Relaxed surfaces of CsTeTaO6 (Imma)

Miller indices refer to the conventional cell with roughly a = 7.3 Å, b = 7.2 Å, c = 10.3 Å. A slab's termination, or an adsorbate's site, needn't be the most stable one. Unless it was free, the lattice is the bulk crystal's, which may come from another functional.

A (011) slab (4 Cs, 24 O, 4 Ta and 4 Te atoms), relaxed in r2SCAN with the first 14 atoms held:
36
Lattice="7.3015 0 0 -3.5919 6.3568 0 0 0 26.7336" pbc="T T F"
O 1.514 0.697 11.831
O 6.037 0.738 11.849
O 3.848 4.696 11.831
Ta 0.124 2.058 12.223
Te -1.672 5.237 12.223
Ta 1.978 5.237 12.223
O -1.267 3.42 12.615
O 1.511 3.379 12.597
O 0.109 5.778 12.615
O 0.121 1.509 14.131
O -2.061 5.463 14.118
O 2.455 5.509 14.131
Cs 3.763 2.065 14.425
Te -3.467 6.284 15.187
O -1.268 3.435 8.209
O 1.509 3.38 8.173
O 0.095 5.771 8.209
Cs -3.436 6.266 8.404
Te 0.152 4.172 9.19
Cs 3.786 2.052 9.849
O 0.124 2.6 10.353
O -1.271 5.003 10.356
O 1.507 4.969 10.353
Cs 0.284 4.095 15.977
O 1.644 0.661 16.198
O 3.943 4.601 16.198
O 6.176 0.657 16.446
O 3.984 0.269 17.856
O 5.435 2.756 17.856
Ta 2.131 0.81 18.003
Ta 4.052 4.103 18.003
O 2.814 2.619 18.272
Te 5.814 0.868 18.436
O 0.44 1.42 18.63
O 2.69 5.275 18.63
O -1.911 5.376 18.6

A (101) slab (4 Cs, 24 O, 4 Ta and 4 Te atoms), relaxed in r2SCAN with the first 15 atoms held:
36
Lattice="7.24 0 0 3.62 6.3409 0 0 0 28.7607" pbc="T T F"
Te 3.62 2.069 12.308
Te 7.24 2.069 12.308
Ta 5.43 5.24 12.308
O 0.406 0.25 12.687
O 3.214 0.25 12.687
O 1.81 2.656 12.725
O 4.026 2.305 14.151
O 6.834 2.305 14.151
O 5.43 4.702 14.184
Cs 9.05 5.254 14.577
Ta 5.43 3.104 15.304
Cs 1.81 0.954 16.032
O 5.43 1.506 16.425
O 4.026 3.903 16.458
O 6.834 3.903 16.458
O 1.81 1.058 7.845
Ta 1.81 1.009 9.584
Cs 9.05 5.207 10.169
O 5.43 5.636 10.312
O 3.303 1.884 10.382
O 7.557 1.884 10.382
O 5.43 1.461 11.883
O 4.009 3.91 11.925
O 6.851 3.91 11.925
O 9.05 3.501 17.819
O 7.686 5.94 17.963
O 10.414 5.94 17.963
Ta 5.43 0.951 18.151
Te 3.597 4.091 18.423
Te 7.263 4.091 18.423
O 5.43 4.721 18.558
O 4.034 2.198 18.671
O 6.826 2.198 18.671
O 3.277 4.383 20.175
O 7.583 4.383 20.175
Cs 1.81 0.724 20.523

A (013) slab (8 Cs, 48 O, 8 Ta and 8 Te atoms), relaxed in r2SCAN with the first 28 atoms held:
72
Lattice="7.36 0 0 -3.68 12.0252 0 0 0 28.8158" pbc="T T F"
O 3.68 7.344 12.507
O -1.365 8.9 12.505
O 1.365 8.9 12.505
Cs 0 3.225 12.739
O 0 11.133 12.967
Te 3.68 1.052 13.094
Ta -1.84 7.064 13.094
Ta 1.84 7.064 13.094
O 3.68 2.996 13.221
Cs 3.68 10.904 13.449
O 2.315 5.229 13.683
O 5.045 5.229 13.683
O 0 6.785 13.682
O 2.315 0.876 14.408
O 5.045 0.876 14.408
Te 3.68 4.321 14.649
O -2.315 7.766 14.89
O 2.315 7.766 14.89
O 0 1.857 15.615
O 2.315 3.413 15.614
O 5.045 3.413 15.614
Cs 0 9.763 15.848
O 3.68 5.647 16.076
Ta 1.84 1.578 16.203
Ta 5.52 1.578 16.203
Te 3.68 7.59 16.203
O 3.68 9.534 16.33
Cs 0 5.418 16.558
O 2.148 11.649 8.054
Te -0.084 3.325 8.556
O -1.374 6.387 8.693
O 1.297 6.456 8.668
O 1.347 2.257 9.118
O 5.821 2.346 9.175
Cs 3.405 8.732 9.18
O 3.474 0.699 9.256
Ta 5.392 0.35 9.58
Te -0.026 6.508 9.966
O 0.016 4.438 10.062
O -0.055 8.464 10.109
Ta 1.814 0.553 10.17
O -0.048 0.232 10.254
Cs 3.68 4.411 10.383
O 1.325 10.679 10.54
O -1.453 10.75 10.642
O -1.361 6.319 11.335
O 1.344 6.356 11.316
Te -0.008 9.789 11.522
O 4.885 1.233 11.693
O 2.146 1.284 11.844
O 3.68 1.286 16.807
O -2.34 11.808 16.847
O 2.344 11.815 16.864
O 2.284 7.393 17.514
O 5.078 7.393 17.511
Te 3.685 10.818 17.828
O 1.317 2.38 17.978
O 6.045 2.396 17.979
O -2.254 9.945 18.698
O 2.269 9.947 18.706
O 0.017 0.12 19.279
Te -0.004 2.007 19.332
Ta -1.88 7.936 19.306
Ta 1.888 7.94 19.309
O 0.004 8.542 19.432
Cs 0.002 11.962 19.622
Cs 3.681 4.18 19.865
O -1.593 6.314 19.959
O 1.605 6.321 19.972
O 3.687 8.093 20.064
O 1.322 2.343 20.556
O 6.013 2.295 20.553

A (211) slab (8 Cs, 48 O, 8 Ta and 8 Te atoms), relaxed in r2SCAN with the first 29 atoms held:
72
Lattice="7.3015 0 0 -3.5872 12.0532 0 0 0 28.1307" pbc="T T F"
O -0.283 10.198 11.667
O 4.24 10.208 11.711
O 0.508 2.488 12.513
O 3.294 2.484 12.466
O 5.64 4.023 12.474
Cs 1.988 8.174 12.675
O 1.911 0.261 12.88
Te 0.12 4.312 13.077
Ta 3.771 4.312 13.077
Ta -1.674 10.339 13.077
O -1.671 8.363 13.274
Cs 5.553 0.45 13.479
O -0.268 6.136 13.641
O 1.901 4.6 13.679
O 4.248 6.14 13.687
O -0.286 10.469 14.443
O -3.064 10.479 14.487
Te -1.675 7.039 14.64
O -0.285 3.599 14.794
O 4.238 3.61 14.837
O -0.296 7.939 15.593
O 4.22 7.943 15.64
O 2.051 9.478 15.601
Cs 1.986 1.576 15.801
O -1.678 5.716 16.007
Ta 5.625 3.74 16.204
Ta 0.181 9.767 16.204
Te 3.832 9.767 16.204
O 5.628 1.765 16.4
O 1.222 11.499 8.322
O 3.36 4.781 8.629
Te 1.879 7.863 8.621
O 2.539 11.934 8.631
O 0.838 6.121 8.83
O 3.353 9.316 9.018
O -1.555 10.721 9.313
Cs 5.517 2.798 9.372
O 0.517 8.947 9.472
Ta 2.131 5.011 9.878
Ta 3.76 10.884 9.934
Te 0.224 10.88 9.988
O 1.904 2.995 10.137
O 2.662 7.084 10.134
Cs -1.696 6.978 10.302
O 0.56 0.704 10.517
O 3.44 0.689 10.565
O 1.968 10.921 10.834
Te 1.926 1.622 11.436
O 3.365 5.034 11.401
O 0.538 5.062 11.418
Cs 1.955 5.936 16.297
O -1.676 10.073 16.832
O 3.456 11.527 16.895
O 0.734 11.513 17.033
O -0.15 3.888 17.5
O 4.258 3.966 17.716
Te 5.704 0.518 17.857
O 3.513 8.965 17.973
O 0.494 8.922 18.081
O -0.151 1.338 18.682
O 4.235 1.397 18.852
Ta 2.008 9.384 19.074
Ta 0.275 3.431 19.242
O 2.124 2.653 19.292
Cs -1.705 6.821 19.278
O 2.079 11.271 19.346
Te 3.979 3.253 19.419
Cs -1.613 11.538 19.507
O 0.59 5.042 19.861
O 5.798 3.209 20.039
O 3.6 4.634 20.49
O 2.115 8.549 20.597

A (112) slab (6 Cs, 36 O, 6 Ta and 6 Te atoms), relaxed in r2SCAN with the first 24 atoms held:
54
Lattice="7.3015 0 0 -0.12 10.3235 0 0 0 27.3645" pbc="T T F"
O 2.201 6.373 11.84
O 4.979 6.417 11.832
O 1.257 8.997 11.874
O 5.773 8.953 11.889
Ta 3.588 5.077 12.293
Te 7.179 10.239 12.293
O 1.404 1.201 12.697
O 5.92 1.157 12.713
O 4.976 3.781 12.746
O 2.198 3.737 12.754
O 3.574 1.807 14.108
Te 1.792 2.475 14.118
Ta 5.443 2.475 14.118
O 0.011 3.143 14.129
Cs -0.051 6.346 14.092
Cs 3.516 8.927 14.145
O 7.176 9.55 14.066
O 3.59 5.723 14.17
O 1.387 1.212 15.483
O 5.91 1.168 15.491
O 2.181 3.749 15.54
O 4.966 3.793 15.524
Te 3.587 5.034 15.943
Ta 7.178 10.196 15.943
O 7.207 0.895 7.587
O 2.087 3.474 8.534
Te 3.294 4.835 8.633
Ta -0.115 10.071 8.886
O 1.443 9.033 8.994
O 2.083 6.262 9.096
O 4.955 6.414 9.092
O 5.59 9.071 9.082
Cs 7.039 4 10.147
Cs 3.493 1.153 10.237
O 7.161 7.186 10.43
Ta 1.753 7.623 10.41
Te 5.307 7.65 10.402
O 0.023 0.743 10.533
O 3.686 4.372 10.476
O 3.554 8.376 10.591
O 1.279 8.757 16
O 2.166 6.294 16.343
O 5.054 6.437 16.309
O 5.825 9.039 16.873
Ta 1.657 7.765 17.469
Cs 3.571 1.351 17.644
Cs 7.24 3.843 17.574
O 3.641 4.535 17.703
O 0.719 0.255 17.787
O -0.044 6.874 17.78
Te 5.368 7.483 17.855
O 3.516 8.105 17.877
O 1.111 9.425 18.477
O 5.363 7.258 19.623

A (001) slab (16 Cs, 96 O, 16 Ta and 16 Te atoms), relaxed in r2SCAN with the first 48 atoms held:
144
Lattice="14.7201 0 0 -7.36 14.48 0 0 0 26.1739" pbc="T T F"
O 0 5.43 11.38
O 7.36 5.43 11.38
O 0 12.67 11.38
O 7.36 12.67 11.38
Te 0 0 12.1
Te 7.36 0 12.1
Te 0 3.62 12.1
Te 7.36 3.62 12.1
Te 0 7.24 12.1
Te 7.36 7.24 12.1
Te 0 10.86 12.1
Te 7.36 10.86 12.1
O 0 1.81 12.82
O 7.36 1.81 12.82
O 0 9.05 12.82
O 7.36 9.05 12.82
Cs 3.68 1.81 13.354
Cs 11.04 1.81 13.354
O -1.365 4.026 13.362
O 1.365 4.026 13.362
O 5.995 4.026 13.362
O 8.725 4.026 13.362
O -1.365 6.834 13.362
O 1.365 6.834 13.362
O 5.995 6.834 13.362
O 8.725 6.834 13.362
Cs -3.68 9.05 13.354
Cs 3.68 9.05 13.354
O -1.365 11.266 13.362
O 1.365 11.266 13.362
O 5.995 11.266 13.362
O 8.725 11.266 13.362
O -5.995 14.074 13.362
O -1.365 14.074 13.362
O 1.365 14.074 13.362
O 5.995 14.074 13.362
O 3.68 5.43 14.031
O 11.04 5.43 14.031
O -3.68 12.67 14.031
O 3.68 12.67 14.031
Ta -1.84 5.43 14.682
Ta 1.84 5.43 14.682
Ta 5.52 5.43 14.682
Ta 9.2 5.43 14.682
Ta -5.52 12.67 14.682
Ta -1.84 12.67 14.682
Ta 1.84 12.67 14.682
Ta 5.52 12.67 14.682
O -3.48 9.089 6.78
O -2.343 8.938 7.257
O -4.171 10.523 7.388
O 9.326 10.229 7.746
Cs -0.021 5.25 8.04
O 9.386 3.126 8.144
O 12.699 3.098 8.129
Cs 7.365 5.289 8.065
O 2.054 10.392 8.12
O 5.266 10.41 8.16
O 2.043 3.249 8.252
O 5.317 3.255 8.254
O 10.37 7.65 8.332
Cs 6.97 12.737 8.276
Cs 0.498 12.811 8.321
O 11.714 0.341 8.432
O 10.362 0.353 8.422
O 4.337 7.649 8.424
O 2.981 7.65 8.421
O -3.094 7.411 8.665
O 0.048 1.434 8.841
O 7.319 1.441 8.836
O -0.177 8.921 8.835
O 7.433 8.846 8.859
Ta 9.24 1.92 9.438
Ta 12.842 1.908 9.44
Ta 1.885 9.216 9.42
Ta 5.434 9.21 9.44
O 3.683 1.319 9.505
Ta 1.791 1.976 9.465
Ta 5.573 1.979 9.462
Ta 9.138 9.061 9.587
Ta -1.848 8.959 9.659
O -3.677 9.605 9.807
O 11.041 2.076 10.203
O 3.65 9.319 10.232
Cs 3.68 5.502 10.733
O -1.273 3.249 10.775
O 8.636 3.247 10.781
O 6.066 7.65 10.817
O 1.24 7.655 10.774
O -1.402 10.408 10.836
O 1.297 10.506 10.788
O 6.043 10.493 10.809
O 8.737 10.465 10.803
O 1.412 0.407 10.906
O 5.951 0.406 10.902
O 8.747 0.381 10.865
O 13.333 0.383 10.869
O 1.452 3.229 10.896
O 5.91 3.228 10.896
Cs 11.02 5.155 10.873
O -1.557 7.611 10.919
O 8.888 7.665 10.882
Cs 3.698 12.699 10.954
Cs -3.68 12.834 10.971
O -0.002 5.433 15.278
O 7.363 5.431 15.28
O 0 12.655 15.282
O 7.361 12.656 15.282
Cs -0.001 1.796 15.768
Cs 7.362 1.798 15.768
Cs 0.01 9.054 15.804
Cs 7.347 9.052 15.801
O 2.25 4.008 16.019
O 5.109 4.006 16.02
O 9.613 4.013 16.021
O 12.469 4.013 16.021
O -2.249 6.849 16.019
O 2.248 6.843 16.03
O 5.111 6.842 16.032
O 9.609 6.85 16.02
O -5.11 11.242 16.021
O -2.25 11.243 16.022
O 2.252 11.246 16.025
O 5.108 11.246 16.026
O -5.11 14.076 16.032
O -2.25 14.078 16.031
O 2.251 14.081 16.031
O 5.109 14.081 16.032
O 3.677 1.799 16.218
O 11.041 1.808 16.234
O -3.678 9.045 16.205
O 3.68 9.041 16.23
Te 3.68 0.031 17.194
Te 11.04 0.032 17.196
Te 3.679 3.572 17.183
Te 11.041 3.582 17.188
Te -3.68 7.283 17.183
Te 3.679 7.271 17.195
Te -3.68 10.814 17.184
Te 3.68 10.816 17.191
O 3.678 5.42 17.899
O 11.041 5.435 17.892
O -3.68 12.66 17.901
O 3.679 12.664 17.908
